Relaxed structures from a DFT study of the reaction H* + H* → H2(g) (recombinative desorption; both atoms leave one Si atom) with both atoms from the first of two neighbouring top atoms that aren't dimerised (SiH-H and SiH-H) on H-covered Si(001)-2×1, strained by +3.0% in its plane

They can include metastable forms and reference structures, such as a clean host or a free molecule. Learned potentials proposed many of the starting structures, and made any amorphous part.

A slab (H50Si112), relaxed in r2SCAN+rVV10 with the first 64 atoms held:
162
Lattice="15.836 0 0 0 15.836 0 0 0 27.5" pbc="T T F"
H 1.98 0.826 6
H 5.939 0.826 6
H 9.898 0.826 6
H 13.857 0.826 6
H 1.98 3.134 6
H 5.939 3.134 6
H 9.898 3.134 6
H 13.857 3.134 6
H 1.98 4.785 6
H 5.939 4.785 6
H 9.898 4.785 6
H 13.857 4.785 6
H 1.98 7.093 6
H 5.939 7.093 6
H 9.898 7.093 6
H 13.857 7.093 6
H 1.98 8.743 6
H 5.939 8.743 6
H 9.898 8.743 6
H 13.857 8.743 6
H 1.98 11.052 6
H 5.939 11.052 6
H 9.898 11.052 6
H 13.857 11.052 6
H 1.98 12.703 6
H 5.939 12.703 6
H 9.898 12.703 6
H 13.857 12.703 6
H 1.98 15.011 6
H 5.939 15.011 6
H 9.898 15.011 6
H 13.857 15.011 6
Si 1.98 1.98 6.942
Si 5.939 1.98 6.942
Si 9.898 1.98 6.942
Si 13.857 1.98 6.942
Si 1.98 5.939 6.942
Si 5.939 5.939 6.942
Si 9.898 5.939 6.942
Si 13.857 5.939 6.942
Si 1.98 9.898 6.942
Si 5.939 9.898 6.942
Si 9.898 9.898 6.942
Si 13.857 9.898 6.942
Si 1.98 13.857 6.942
Si 5.939 13.857 6.942
Si 9.898 13.857 6.942
Si 13.857 13.857 6.942
Si 0 1.98 8.273
Si 3.959 1.98 8.273
Si 7.918 1.98 8.273
Si 11.877 1.98 8.273
Si 0 5.939 8.273
Si 3.959 5.939 8.273
Si 7.918 5.939 8.273
Si 11.877 5.939 8.273
Si 0 9.898 8.273
Si 3.959 9.898 8.273
Si 7.918 9.898 8.273
Si 11.877 9.898 8.273
Si 0 13.857 8.273
Si 3.959 13.857 8.273
Si 7.918 13.857 8.273
Si 11.877 13.857 8.273
Si 3.992 0 9.601
Si 7.885 0 9.6
Si 11.91 0 9.6
Si 15.803 0 9.601
Si 3.987 3.955 9.591
Si 7.895 3.964 9.61
Si 11.899 3.964 9.61
Si 15.808 3.955 9.591
Si 3.99 7.918 9.598
Si 7.885 7.918 9.602
Si 11.91 7.918 9.602
Si 15.805 7.918 9.598
Si 3.987 11.882 9.591
Si 7.896 11.872 9.61
Si 11.9 11.872 9.61
Si 15.809 11.882 9.591
Si 1.98 0 10.834
Si 9.898 0 10.835
Si 1.979 3.956 10.831
Si 1.98 7.918 10.834
Si 9.898 7.918 10.841
Si 1.979 11.88 10.831
Si 9.897 3.993 10.883
Si 9.898 11.843 10.883
Si 5.939 0 11.022
Si 13.856 0 11.022
Si 5.929 3.945 11
Si 13.866 3.945 11
Si 5.934 7.918 11.017
Si 13.861 7.918 11.017
Si 5.929 11.891 11
Si 13.866 11.891 11
Si 1.979 1.979 12.112
Si 9.898 1.983 12.117
Si 1.979 5.935 12.108
Si 1.979 9.9 12.108
Si 1.98 13.857 12.112
Si 9.898 13.854 12.118
Si 9.898 5.996 12.186
Si 9.897 9.84 12.187
Si 5.938 1.979 12.398
Si 13.857 1.979 12.398
Si 5.92 5.912 12.365
Si 13.875 5.912 12.366
Si 5.92 9.924 12.366
Si 13.875 9.924 12.366
Si 5.938 13.857 12.398
Si 13.857 13.857 12.398
Si 0.13 1.979 13.595
Si 3.829 1.979 13.594
Si 8.048 1.978 13.598
Si 11.747 1.978 13.598
Si 0.13 5.934 13.587
Si 3.829 5.934 13.586
Si 7.988 5.931 13.602
Si 11.807 5.931 13.603
Si 0.129 9.901 13.586
Si 3.829 9.902 13.586
Si 7.988 9.905 13.603
Si 11.806 9.905 13.603
Si 0.13 13.856 13.594
Si 3.829 13.856 13.594
Si 8.048 13.858 13.598
Si 11.748 13.858 13.598
Si 0.769 0 14.769
Si 3.19 0 14.769
Si 8.686 0 14.775
Si 11.108 0 14.775
Si 0.768 3.959 14.769
Si 3.19 3.959 14.767
Si 8.682 3.959 14.773
Si 11.113 3.959 14.774
Si 0.768 7.918 14.755
Si 3.191 7.918 14.755
Si 0.769 11.876 14.767
Si 3.19 11.877 14.768
Si 8.681 11.877 14.774
Si 11.113 11.877 14.774
Si 7.816 7.918 14.897
Si 11.98 7.918 14.897
H 6.438 7.918 15.477
H 13.357 7.918 15.477
H 8.767 7.918 16.041
H 11.029 7.918 16.041
H 0.276 -0.001 16.179
H 3.683 0 16.179
H 8.193 0 16.185
H 11.601 0 16.185
H 11.593 3.95 16.189
H 0.274 3.961 16.178
H 3.684 3.962 16.177
H 8.202 3.95 16.188
H 0.285 7.917 16.168
H 3.674 7.918 16.168
H 0.274 11.873 16.177
H 3.683 11.874 16.178
H 8.202 11.887 16.189
H 11.593 11.886 16.188

A slab (H48Si112), relaxed in r2SCAN+rVV10 with the first 64 atoms held:
160
Lattice="15.836 0 0 0 15.836 0 0 0 27.5" pbc="T T F"
H 1.98 0.826 6
H 5.939 0.826 6
H 9.898 0.826 6
H 13.857 0.826 6
H 1.98 3.134 6
H 5.939 3.134 6
H 9.898 3.134 6
H 13.857 3.134 6
H 1.98 4.785 6
H 5.939 4.785 6
H 9.898 4.785 6
H 13.857 4.785 6
H 1.98 7.093 6
H 5.939 7.093 6
H 9.898 7.093 6
H 13.857 7.093 6
H 1.98 8.743 6
H 5.939 8.743 6
H 9.898 8.743 6
H 13.857 8.743 6
H 1.98 11.052 6
H 5.939 11.052 6
H 9.898 11.052 6
H 13.857 11.052 6
H 1.98 12.703 6
H 5.939 12.703 6
H 9.898 12.703 6
H 13.857 12.703 6
H 1.98 15.011 6
H 5.939 15.011 6
H 9.898 15.011 6
H 13.857 15.011 6
Si 1.98 1.98 6.942
Si 5.939 1.98 6.942
Si 9.898 1.98 6.942
Si 13.857 1.98 6.942
Si 1.98 5.939 6.942
Si 5.939 5.939 6.942
Si 9.898 5.939 6.942
Si 13.857 5.939 6.942
Si 1.98 9.898 6.942
Si 5.939 9.898 6.942
Si 9.898 9.898 6.942
Si 13.857 9.898 6.942
Si 1.98 13.857 6.942
Si 5.939 13.857 6.942
Si 9.898 13.857 6.942
Si 13.857 13.857 6.942
Si 0 1.98 8.273
Si 3.959 1.98 8.273
Si 7.918 1.98 8.273
Si 11.877 1.98 8.273
Si 0 5.939 8.273
Si 3.959 5.939 8.273
Si 7.918 5.939 8.273
Si 11.877 5.939 8.273
Si 0 9.898 8.273
Si 3.959 9.898 8.273
Si 7.918 9.898 8.273
Si 11.877 9.898 8.273
Si 0 13.857 8.273
Si 3.959 13.857 8.273
Si 7.918 13.857 8.273
Si 11.877 13.857 8.273
Si 3.992 0 9.6
Si 7.884 0 9.6
Si 11.908 0 9.601
Si 15.802 0 9.602
Si 3.993 3.959 9.599
Si 7.888 3.961 9.605
Si 11.904 3.961 9.604
Si 15.807 3.958 9.598
Si 3.993 7.918 9.598
Si 7.883 7.918 9.599
Si 11.91 7.918 9.597
Si 15.807 7.918 9.598
Si 3.993 11.878 9.599
Si 7.888 11.875 9.605
Si 11.904 11.875 9.604
Si 15.807 11.878 9.598
Si 1.979 0 10.834
Si 9.895 0 10.836
Si 1.981 3.958 10.834
Si 1.981 7.918 10.834
Si 9.899 7.918 10.83
Si 1.981 11.878 10.834
Si 9.896 3.971 10.853
Si 9.896 11.865 10.853
Si 5.937 0 11.022
Si 13.854 0 11.023
Si 13.859 3.95 11.012
Si 5.938 3.958 11.021
Si 5.936 7.918 11.02
Si 13.857 7.918 11.013
Si 5.938 11.878 11.021
Si 13.859 11.886 11.012
Si 1.979 1.979 12.113
Si 9.892 1.981 12.115
Si 1.983 5.938 12.11
Si 9.879 5.966 12.133
Si 1.983 9.898 12.11
Si 9.879 9.871 12.133
Si 1.979 13.857 12.113
Si 9.892 13.855 12.115
Si 5.939 1.979 12.399
Si 13.854 1.979 12.403
Si 5.943 5.938 12.394
Si 13.873 5.931 12.38
Si 5.943 9.898 12.394
Si 13.873 9.905 12.38
Si 5.939 13.857 12.399
Si 13.854 13.857 12.403
Si 0.129 1.979 13.595
Si 3.83 1.979 13.595
Si 8.045 1.985 13.6
Si 11.741 1.977 13.597
Si 0.135 5.936 13.593
Si 3.834 5.938 13.591
Si 11.763 5.899 13.571
Si 8.035 6.002 13.618
Si 8.035 9.834 13.618
Si 0.135 9.9 13.593
Si 3.834 9.898 13.591
Si 11.763 9.937 13.571
Si 0.129 13.857 13.595
Si 3.83 13.857 13.595
Si 8.044 13.851 13.6
Si 11.741 13.859 13.597
Si 0.768 0 14.771
Si 3.19 0 14.77
Si 8.679 0 14.772
Si 11.101 0 14.775
Si 11.087 3.949 14.775
Si 0.771 3.957 14.77
Si 3.193 3.96 14.769
Si 8.661 3.984 14.759
Si 0.77 7.918 14.766
Si 3.194 7.918 14.766
Si 11.442 7.918 14.769
Si 0.771 11.878 14.77
Si 3.193 11.876 14.769
Si 8.66 11.852 14.759
Si 11.086 11.887 14.776
Si 8.168 7.918 15.1
H 9.891 7.919 15.256
H 12.038 7.918 16.137
H 0.275 0 16.181
H 3.681 0 16.181
H 8.191 0 16.184
H 11.596 0 16.184
H 0.277 3.961 16.18
H 3.683 3.961 16.18
H 8.191 3.967 16.178
H 11.589 3.969 16.182
H 0.274 7.918 16.175
H 3.685 7.918 16.177
H 0.277 11.874 16.18
H 3.684 11.875 16.179
H 8.19 11.869 16.178
H 11.589 11.868 16.182
